Relaxed structures from a DFT study of Ti on Ga's site at the threading edge (a-type) dislocation in GaN (P63mc)

They can include metastable forms and reference structures, such as a clean host or a free molecule. Learned potentials proposed many of the starting structures, and made any amorphous part.

The defect in the dipole's cell (Ga339N340Ti), relaxed in r2SCAN:
680
Lattice="27.1054 0 -0.0001 1.511 27.6512 -0.0001 0 0 10.3674" pbc="T T T"
Ga 17.974 9.807 0.001
Ga 21.074 9.773 0.001
Ga 14.912 9.944 0.001
Ga 24.165 9.851 0.001
Ga 27.193 10.044 0.001
Ga 11.897 10.129 0.002
Ga 19.52 12.544 0.002
Ga 22.579 12.566 0.002
Ga 16.498 12.694 0.001
Ga 25.587 12.765 0.001
Ga 13.504 12.895 0.002
Ga 1.442 13.055 0.001
Ga 10.529 13.12 0.003
Ga 4.45 13.261 0.002
Ga 7.515 13.28 0.004
Ga 21.038 15.258 0
Ga 18.055 15.423 0
Ga 24.017 15.467 0
Ga 15.083 15.664 0.002
Ga 26.977 15.767 0.002
Ga 12.085 15.86 0.006
Ga 2.891 15.97 0.006
Ga 5.967 16.047 0.005
Ga 9.049 16.006 0.006
Ga 16.737 18.418 0.005
Ga 25.323 18.479 0.005
Ga 13.708 18.606 0.006
Ga 1.264 18.683 0.006
Ga 10.633 18.744 0.006
Ga 4.369 18.793 0.005
Ga 18.854 21.114 0.001
Ga 23.205 21.136 0
Ga 15.583 21.289 -0.001
Ga 26.492 21.335 -0.001
Ga 2.642 21.493 0
Ga 12.351 21.451 0
Ga 21.031 23.701 0.004
Ga 17.531 23.898 0.003
Ga 24.54 23.917 0.003
Ga 14.152 24.08 0
Ga 27.939 24.104 0
Ga 15.945 26.664 0
Ga 26.135 26.668 0
N 17.977 9.818 1.946
N 21.077 9.781 1.945
N 24.17 9.861 1.944
N 14.906 9.957 1.948
N 11.878 10.147 1.947
N 27.211 10.056 1.943
N 3.035 10.377 1.925
N 8.943 10.419 1.926
N 5.988 10.65 1.903
N 19.526 12.562 1.937
N 22.573 12.583 1.936
N 16.503 12.707 1.942
N 25.582 12.777 1.94
N 13.508 12.917 1.947
N 1.437 13.068 1.939
N 10.532 13.136 1.942
N 4.439 13.294 1.933
N 7.526 13.315 1.935
N 21.037 15.294 1.92
N 18.047 15.43 1.933
N 24.023 15.473 1.932
N 15.083 15.686 1.946
N 26.974 15.783 1.943
N 12.087 15.88 1.948
N 2.887 15.99 1.944
N 9.056 16.03 1.947
N 5.972 16.069 1.946
N 19.573 18.109 1.91
N 22.487 18.126 1.91
N 16.693 18.441 1.942
N 25.364 18.498 1.94
N 13.685 18.622 1.948
N 1.285 18.696 1.947
N 18.588 21.154 1.929
N 23.464 21.174 1.929
N 15.493 21.3 1.95
N 26.577 21.342 1.949
N 19.521 1.533 1.961
N 16.193 1.59 1.962
N 22.857 1.576 1.962
N 12.819 1.747 1.962
N 26.249 1.727 1.962
N 2.558 1.91 1.965
N 9.423 1.925 1.965
N 5.995 2.087 1.972
N 17.882 4.281 1.957
N 21.164 4.267 1.957
N 24.471 4.337 1.958
N 14.587 4.374 1.959
N 0.729 4.496 1.961
N 11.244 4.537 1.962
N 4.166 4.708 1.97
N 7.82 4.727 1.971
N 19.524 7.012 1.952
N 22.733 7.033 1.952
N 16.323 7.077 1.953
N 25.955 7.146 1.953
N 13.121 7.215 1.955
N 2.092 7.363 1.952
N 9.893 7.415 1.953
N 5.212 7.797 1.952
N 6.78 7.808 1.952
N 4.383 18.801 1.952
N 7.512 18.831 1.962
N 10.623 18.756 1.952
N 12.317 21.448 1.954
N 2.675 21.484 1.954
N 5.904 21.545 1.964
N 9.106 21.529 1.964
N 21.031 23.638 1.98
N 17.513 23.885 1.968
N 24.557 23.9 1.967
N 14.137 24.061 1.961
N 27.955 24.08 1.961
N 4.196 24.222 1.961
N 10.809 24.208 1.961
N 7.506 24.267 1.962
N 19.35 26.462 1.968
N 22.714 26.462 1.968
N 15.941 26.637 1.964
N 26.14 26.637 1.964
N 2.441 26.813 1.962
N 12.555 26.813 1.962
N 5.83 26.966 1.965
N 9.181 26.967 1.965
Ga 19.915 19.935 2.495
Ga 22.141 19.951 2.493
Ga 17.851 0.675 2.589
Ga 21.192 0.674 2.589
Ga 14.474 0.829 2.59
Ga 24.583 0.826 2.59
Ga 0.885 1.004 2.591
Ga 11.087 1.007 2.591
Ga 4.306 1.177 2.589
Ga 7.681 1.178 2.589
Ga 16.218 3.439 2.589
Ga 19.52 3.381 2.589
Ga 22.829 3.423 2.589
Ga 12.883 3.589 2.59
Ga 26.183 3.566 2.59
Ga 2.481 3.752 2.594
Ga 9.5 3.77 2.594
Ga 5.995 3.969 2.595
Ga 17.909 6.123 2.591
Ga 21.135 6.107 2.59
Ga 14.687 6.217 2.59
Ga 24.373 6.177 2.59
Ga 0.527 6.332 2.59
Ga 11.45 6.377 2.59
Ga 3.817 6.53 2.591
Ga 8.176 6.551 2.592
Ga 19.52 8.848 2.593
Ga 16.402 8.916 2.595
Ga 22.649 8.868 2.594
Ga 25.756 8.98 2.595
Ga 13.325 9.056 2.596
Ga 1.699 9.185 2.597
Ga 10.292 9.244 2.597
Ga 4.61 9.551 2.591
Ga 7.378 9.567 2.591
Ga 17.98 11.648 2.594
Ga 21.057 11.608 2.593
Ga 24.131 11.69 2.594
Ga 14.947 11.798 2.595
Ga 27.15 11.895 2.593
Ga 11.948 11.994 2.595
Ga 3.006 12.194 2.594
Ga 8.974 12.236 2.596
Ga 5.987 12.402 2.596
Ga 19.513 14.377 2.591
Ga 22.574 14.398 2.591
Ga 16.501 14.538 2.593
Ga 25.58 14.605 2.592
Ga 13.528 14.762 2.594
Ga 1.434 14.895 2.595
Ga 10.535 14.961 2.598
Ga 4.442 15.091 2.6
Ga 7.507 15.111 2.602
Ga 21.036 17.09 2.575
Ga 18.059 17.248 2.588
Ga 24.012 17.289 2.588
Ga 15.135 17.531 2.594
Ga 26.932 17.618 2.594
Ga 12.127 17.712 2.597
Ga 2.85 17.807 2.599
Ga 9.077 17.833 2.608
Ga 5.929 17.87 2.608
Ga 16.987 20.264 2.588
Ga 25.077 20.313 2.588
Ga 13.87 20.453 2.59
Ga 28.21 20.518 2.591
Ga 4.273 20.619 2.601
Ga 10.725 20.576 2.601
Ti 7.503 20.652 2.576
Ga 19.161 22.915 2.591
Ga 22.903 22.933 2.591
Ga 15.768 23.122 2.586
Ga 26.311 23.159 2.586
Ga 2.552 23.317 2.592
Ga 12.442 23.284 2.591
Ga 5.855 23.42 2.598
Ga 9.152 23.408 2.599
Ga 21.031 25.546 2.587
Ga 17.601 25.721 2.59
Ga 24.469 25.733 2.59
Ga 14.21 25.899 2.59
Ga 27.88 25.915 2.59
Ga 4.162 26.073 2.59
Ga 7.505 26.126 2.59
Ga 10.841 26.062 2.59
N 17.912 6.129 4.544
N 21.128 6.115 4.544
N 14.711 6.218 4.543
N 24.348 6.183 4.542
N 0.447 6.325 4.539
N 11.535 6.366 4.541
N 3.561 6.492 4.521
N 8.438 6.512 4.521
N 19.516 8.844 4.538
N 16.404 8.907 4.538
N 22.643 8.864 4.537
N 13.342 9.043 4.537
N 25.741 8.97 4.535
N 1.661 9.168 4.532
N 10.334 9.224 4.534
N 4.539 9.54 4.503
N 7.453 9.557 4.503
N 17.969 11.632 4.533
N 21.057 11.595 4.532
N 24.14 11.674 4.532
N 14.939 11.783 4.536
N 27.158 11.882 4.534
N 11.943 11.978 4.538
N 3.003 12.193 4.525
N 8.979 12.235 4.528
N 5.989 12.372 4.516
N 19.5 14.349 4.522
N 22.588 14.37 4.522
N 16.494 14.527 4.531
N 25.59 14.597 4.53
N 13.518 14.746 4.539
N 1.444 14.888 4.534
N 10.524 14.957 4.538
N 4.452 15.082 4.533
N 7.5 15.103 4.536
N 21.038 17.013 4.492
N 18.083 17.244 4.517
N 23.991 17.287 4.516
N 15.148 17.516 4.539
N 26.921 17.609 4.537
N 12.12 17.707 4.543
N 2.856 17.804 4.541
N 9.051 17.845 4.546
N 5.948 17.883 4.545
N 20.246 19.856 4.544
N 21.815 19.868 4.543
N 17.134 20.249 4.545
N 24.934 20.302 4.544
N 13.906 20.448 4.549
N 28.176 20.518 4.548
N 7.503 20.651 4.511
N 17.846 0.699 4.556
N 21.195 0.699 4.556
N 14.472 0.851 4.554
N 24.583 0.853 4.553
N 0.885 1.03 4.555
N 11.087 1.028 4.555
N 4.311 1.205 4.56
N 7.676 1.204 4.56
N 19.519 3.398 4.55
N 22.828 3.444 4.55
N 16.218 3.456 4.55
N 12.89 3.604 4.551
N 26.175 3.586 4.55
N 2.467 3.767 4.558
N 9.515 3.781 4.559
N 5.996 4.028 4.571
N 4.291 20.631 4.551
N 10.706 20.586 4.551
N 19.207 22.938 4.563
N 22.859 22.957 4.562
N 15.784 23.128 4.555
N 26.296 23.169 4.555
N 2.553 23.328 4.554
N 12.44 23.291 4.555
N 5.861 23.4 4.554
N 9.145 23.385 4.554
N 21.032 25.579 4.563
N 17.605 25.74 4.557
N 24.466 25.755 4.557
N 14.209 25.918 4.555
N 27.881 25.939 4.555
N 4.168 26.09 4.555
N 7.505 26.132 4.555
N 10.835 26.076 4.556
Ga 4.884 7.713 5.086
Ga 7.11 7.728 5.087
Ga 16.191 1.614 5.18
Ga 19.52 1.555 5.18
Ga 22.858 1.604 5.18
Ga 12.823 1.77 5.181
Ga 26.244 1.756 5.181
Ga 2.552 1.937 5.181
Ga 9.429 1.948 5.181
Ga 5.995 2.124 5.179
Ga 17.882 4.293 5.179
Ga 21.162 4.281 5.179
Ga 14.594 4.386 5.178
Ga 24.464 4.354 5.178
Ga 0.708 4.509 5.176
Ga 11.265 4.545 5.176
Ga 4.12 4.733 5.182
Ga 7.868 4.751 5.183
Ga 19.522 7.014 5.181
Ga 22.719 7.036 5.18
Ga 16.335 7.075 5.18
Ga 25.909 7.146 5.178
Ga 13.168 7.21 5.178
Ga 1.945 7.351 5.179
Ga 10.043 7.4 5.18
Ga 17.974 9.807 5.185
Ga 21.074 9.773 5.184
Ga 14.912 9.944 5.185
Ga 24.165 9.851 5.185
Ga 27.193 10.044 5.185
Ga 11.897 10.129 5.185
Ga 3.011 10.373 5.18
Ga 8.969 10.413 5.181
Ga 5.989 10.571 5.17
Ga 19.52 12.544 5.186
Ga 22.579 12.566 5.186
Ga 16.498 12.694 5.185
Ga 25.587 12.765 5.184
Ga 13.504 12.895 5.186
Ga 1.441 13.055 5.185
Ga 10.529 13.12 5.188
Ga 4.45 13.261 5.187
Ga 7.515 13.28 5.188
Ga 21.038 15.258 5.183
Ga 18.055 15.423 5.184
Ga 24.017 15.467 5.184
Ga 15.083 15.664 5.186
Ga 26.977 15.767 5.186
Ga 12.086 15.86 5.191
Ga 2.89 15.97 5.191
Ga 5.966 16.045 5.195
Ga 9.05 16.003 5.196
Ga 19.649 18.094 5.181
Ga 22.415 18.112 5.181
Ga 16.737 18.418 5.189
Ga 25.323 18.478 5.189
Ga 13.708 18.605 5.191
Ga 1.263 18.683 5.191
Ga 10.634 18.743 5.197
Ga 4.368 18.792 5.197
Ga 7.508 18.789 5.201
Ga 18.854 21.114 5.185
Ga 23.205 21.136 5.184
Ga 15.583 21.289 5.184
Ga 26.491 21.335 5.184
Ga 2.639 21.493 5.189
Ga 12.354 21.452 5.189
Ga 5.865 21.573 5.195
Ga 9.144 21.556 5.195
Ga 21.031 23.701 5.188
Ga 17.531 23.898 5.187
Ga 24.54 23.917 5.187
Ga 14.152 24.08 5.184
Ga 27.939 24.104 5.185
Ga 10.82 24.236 5.187
Ga 4.184 24.252 5.187
Ga 7.506 24.295 5.189
Ga 19.347 26.494 5.181
Ga 22.717 26.496 5.181
Ga 15.945 26.664 5.184
Ga 26.135 26.668 5.184
Ga 2.436 26.846 5.183
Ga 12.559 26.842 5.183
Ga 5.832 26.999 5.183
Ga 9.178 26.998 5.183
N 19.521 1.533 7.145
N 16.193 1.59 7.146
N 22.857 1.576 7.146
N 12.819 1.747 7.146
N 26.249 1.727 7.145
N 2.558 1.91 7.148
N 9.423 1.925 7.149
N 17.882 4.281 7.141
N 21.164 4.267 7.141
N 24.471 4.337 7.142
N 14.587 4.374 7.143
N 0.728 4.497 7.145
N 11.244 4.537 7.146
N 19.524 7.012 7.136
N 22.733 7.033 7.136
N 16.323 7.077 7.137
N 25.954 7.146 7.137
N 13.121 7.215 7.139
N 2.092 7.363 7.135
N 9.893 7.415 7.137
N 5.212 7.797 7.135
N 6.78 7.808 7.136
N 17.977 9.818 7.129
N 21.077 9.781 7.128
N 24.17 9.86 7.128
N 14.906 9.957 7.131
N 11.878 10.147 7.13
N 27.211 10.056 7.127
N 3.035 10.377 7.109
N 8.943 10.42 7.11
N 5.988 10.651 7.086
N 19.526 12.562 7.121
N 22.573 12.583 7.12
N 16.503 12.707 7.126
N 25.582 12.777 7.124
N 13.509 12.917 7.131
N 1.436 13.068 7.123
N 10.532 13.137 7.126
N 4.438 13.294 7.117
N 7.526 13.315 7.119
N 21.037 15.294 7.104
N 18.047 15.43 7.117
N 24.022 15.472 7.115
N 15.083 15.686 7.13
N 26.974 15.783 7.126
N 12.087 15.88 7.132
N 2.886 15.99 7.128
N 9.057 16.032 7.133
N 5.97 16.069 7.132
N 19.573 18.109 7.094
N 22.487 18.126 7.093
N 16.693 18.44 7.125
N 25.364 18.497 7.124
N 13.685 18.621 7.132
N 1.285 18.695 7.131
N 4.382 18.801 7.138
N 7.51 18.823 7.137
N 10.623 18.757 7.138
N 18.588 21.154 7.113
N 23.465 21.174 7.113
N 15.493 21.299 7.134
N 26.578 21.341 7.133
N 12.317 21.447 7.14
N 2.677 21.483 7.14
N 5.9 21.549 7.14
N 9.112 21.535 7.14
N 14.137 24.061 7.145
N 27.954 24.08 7.145
N 4.197 24.222 7.146
N 10.809 24.209 7.147
N 7.507 24.268 7.148
N 15.941 26.638 7.148
N 26.14 26.637 7.147
N 2.441 26.813 7.146
N 12.555 26.814 7.147
N 5.83 26.967 7.149
N 9.18 26.967 7.149
N 5.995 2.087 7.155
N 4.166 4.708 7.154
N 7.82 4.728 7.154
N 21.031 23.638 7.163
N 17.513 23.885 7.151
N 24.557 23.9 7.151
N 19.35 26.462 7.152
N 22.714 26.462 7.151
Ga 19.915 19.935 7.678
Ga 22.141 19.951 7.677
Ga 17.851 0.675 7.772
Ga 21.192 0.674 7.772
Ga 14.474 0.829 7.774
Ga 24.583 0.826 7.774
Ga 0.885 1.004 7.775
Ga 11.087 1.007 7.775
Ga 4.307 1.176 7.773
Ga 7.681 1.178 7.773
Ga 16.218 3.439 7.773
Ga 19.52 3.381 7.773
Ga 22.83 3.423 7.773
Ga 12.883 3.589 7.774
Ga 26.184 3.566 7.774
Ga 2.481 3.752 7.778
Ga 9.5 3.77 7.778
Ga 5.995 3.969 7.779
Ga 17.909 6.123 7.774
Ga 21.135 6.107 7.774
Ga 14.687 6.217 7.774
Ga 24.373 6.177 7.774
Ga 0.527 6.332 7.773
Ga 11.45 6.377 7.774
Ga 3.817 6.53 7.775
Ga 8.176 6.551 7.776
Ga 19.52 8.848 7.777
Ga 16.402 8.916 7.778
Ga 22.649 8.868 7.777
Ga 25.756 8.98 7.779
Ga 13.325 9.056 7.779
Ga 1.699 9.185 7.78
Ga 10.292 9.244 7.781
Ga 4.61 9.551 7.774
Ga 7.378 9.567 7.774
Ga 17.98 11.648 7.778
Ga 21.057 11.608 7.777
Ga 24.13 11.69 7.778
Ga 14.947 11.798 7.779
Ga 27.15 11.895 7.777
Ga 11.948 11.995 7.778
Ga 3.005 12.195 7.778
Ga 8.974 12.236 7.779
Ga 5.987 12.403 7.779
Ga 19.513 14.377 7.775
Ga 22.574 14.398 7.775
Ga 16.501 14.538 7.776
Ga 25.58 14.605 7.775
Ga 13.528 14.763 7.778
Ga 1.434 14.896 7.778
Ga 10.533 14.964 7.781
Ga 4.443 15.094 7.783
Ga 7.507 15.114 7.784
Ga 21.036 17.09 7.759
Ga 18.059 17.247 7.771
Ga 24.012 17.289 7.771
Ga 15.135 17.531 7.777
Ga 26.933 17.618 7.778
Ga 12.122 17.714 7.78
Ga 2.854 17.81 7.782
Ga 5.946 17.886 7.782
Ga 9.058 17.851 7.782
Ga 16.987 20.263 7.772
Ga 25.077 20.313 7.772
Ga 13.866 20.453 7.773
Ga 28.214 20.519 7.774
Ga 4.298 20.628 7.776
Ga 10.701 20.587 7.775
Ga 7.504 20.653 7.775
Ga 19.161 22.915 7.775
Ga 22.903 22.933 7.775
Ga 15.767 23.122 7.769
Ga 26.312 23.159 7.769
Ga 2.555 23.316 7.774
Ga 12.44 23.283 7.773
Ga 5.861 23.395 7.773
Ga 9.147 23.382 7.773
Ga 21.031 25.546 7.77
Ga 17.601 25.721 7.773
Ga 24.469 25.733 7.773
Ga 14.209 25.899 7.774
Ga 27.881 25.915 7.774
Ga 4.164 26.07 7.774
Ga 7.506 26.121 7.774
Ga 10.84 26.059 7.774
N 17.846 0.699 9.74
N 21.195 0.699 9.739
N 14.472 0.851 9.738
N 24.583 0.853 9.737
N 0.885 1.03 9.739
N 11.087 1.028 9.739
N 4.311 1.205 9.744
N 7.676 1.204 9.744
N 19.519 3.398 9.734
N 22.828 3.444 9.734
N 16.218 3.456 9.734
N 12.89 3.604 9.735
N 26.175 3.586 9.734
N 2.467 3.767 9.742
N 9.515 3.781 9.742
N 17.912 6.129 9.728
N 21.128 6.115 9.727
N 14.711 6.218 9.727
N 24.348 6.183 9.726
N 0.447 6.325 9.723
N 11.535 6.366 9.724
N 3.561 6.492 9.704
N 8.438 6.512 9.705
N 19.516 8.844 9.721
N 16.404 8.907 9.722
N 22.643 8.864 9.721
N 13.342 9.043 9.721
N 25.741 8.97 9.719
N 1.661 9.168 9.715
N 10.334 9.224 9.718
N 4.539 9.54 9.686
N 7.453 9.556 9.687
N 17.969 11.632 9.717
N 21.057 11.595 9.716
N 24.14 11.674 9.716
N 14.939 11.783 9.72
N 27.158 11.882 9.717
N 11.943 11.978 9.722
N 3.003 12.193 9.709
N 8.979 12.235 9.712
N 5.989 12.372 9.699
N 19.5 14.349 9.706
N 22.588 14.37 9.706
N 16.494 14.527 9.715
N 25.59 14.597 9.714
N 13.518 14.746 9.723
N 1.444 14.888 9.717
N 10.524 14.957 9.722
N 4.452 15.082 9.717
N 7.5 15.103 9.719
N 21.038 17.013 9.676
N 18.084 17.244 9.7
N 23.991 17.287 9.7
N 15.149 17.516 9.723
N 26.921 17.609 9.72
N 12.121 17.707 9.728
N 2.856 17.804 9.725
N 9.05 17.846 9.731
N 5.948 17.884 9.73
N 20.246 19.856 9.727
N 21.815 19.867 9.727
N 17.134 20.249 9.729
N 24.934 20.302 9.728
N 13.906 20.449 9.734
N 28.176 20.518 9.732
N 4.292 20.632 9.736
N 10.704 20.587 9.737
N 7.502 20.654 9.743
N 19.207 22.938 9.747
N 22.86 22.957 9.746
N 15.784 23.128 9.739
N 26.296 23.169 9.738
N 2.553 23.328 9.738
N 12.44 23.291 9.738
N 5.861 23.4 9.739
N 9.145 23.385 9.739
N 21.032 25.579 9.747
N 17.604 25.74 9.741
N 24.466 25.756 9.74
N 14.209 25.918 9.739
N 27.881 25.939 9.738
N 4.168 26.09 9.74
N 7.505 26.133 9.739
N 10.835 26.076 9.74
N 5.996 4.028 9.755
Ga 4.884 7.713 10.27
Ga 7.11 7.728 10.27
Ga 7.508 18.806 10.349
Ga 9.131 21.549 10.343
Ga 5.879 21.566 10.344
Ga 16.19 1.614 10.364
Ga 19.52 1.555 10.364
Ga 22.858 1.604 10.364
Ga 12.823 1.77 10.364
Ga 26.244 1.756 10.365
Ga 2.552 1.937 10.365
Ga 9.429 1.948 10.365
Ga 5.995 2.124 10.362
Ga 17.882 4.293 10.363
Ga 21.162 4.281 10.363
Ga 14.594 4.386 10.362
Ga 24.464 4.354 10.362
Ga 0.708 4.509 10.36
Ga 11.265 4.545 10.359
Ga 4.12 4.733 10.366
Ga 7.868 4.751 10.366
Ga 19.522 7.014 10.365
Ga 22.719 7.036 10.364
Ga 16.335 7.075 10.364
Ga 25.909 7.146 10.362
Ga 13.168 7.21 10.362
Ga 1.945 7.351 10.363
Ga 10.043 7.4 10.363
Ga 3.011 10.373 10.364
Ga 8.969 10.413 10.365
Ga 5.989 10.571 10.353
Ga 19.649 18.095 10.364
Ga 22.415 18.112 10.365
Ga 4.187 24.25 10.365
Ga 10.818 24.234 10.365
Ga 7.506 24.294 10.365
Ga 19.347 26.494 10.364
Ga 22.717 26.496 10.364
Ga 2.436 26.846 10.366
Ga 12.559 26.842 10.366
Ga 5.832 26.999 10.365
Ga 9.178 26.997 10.365
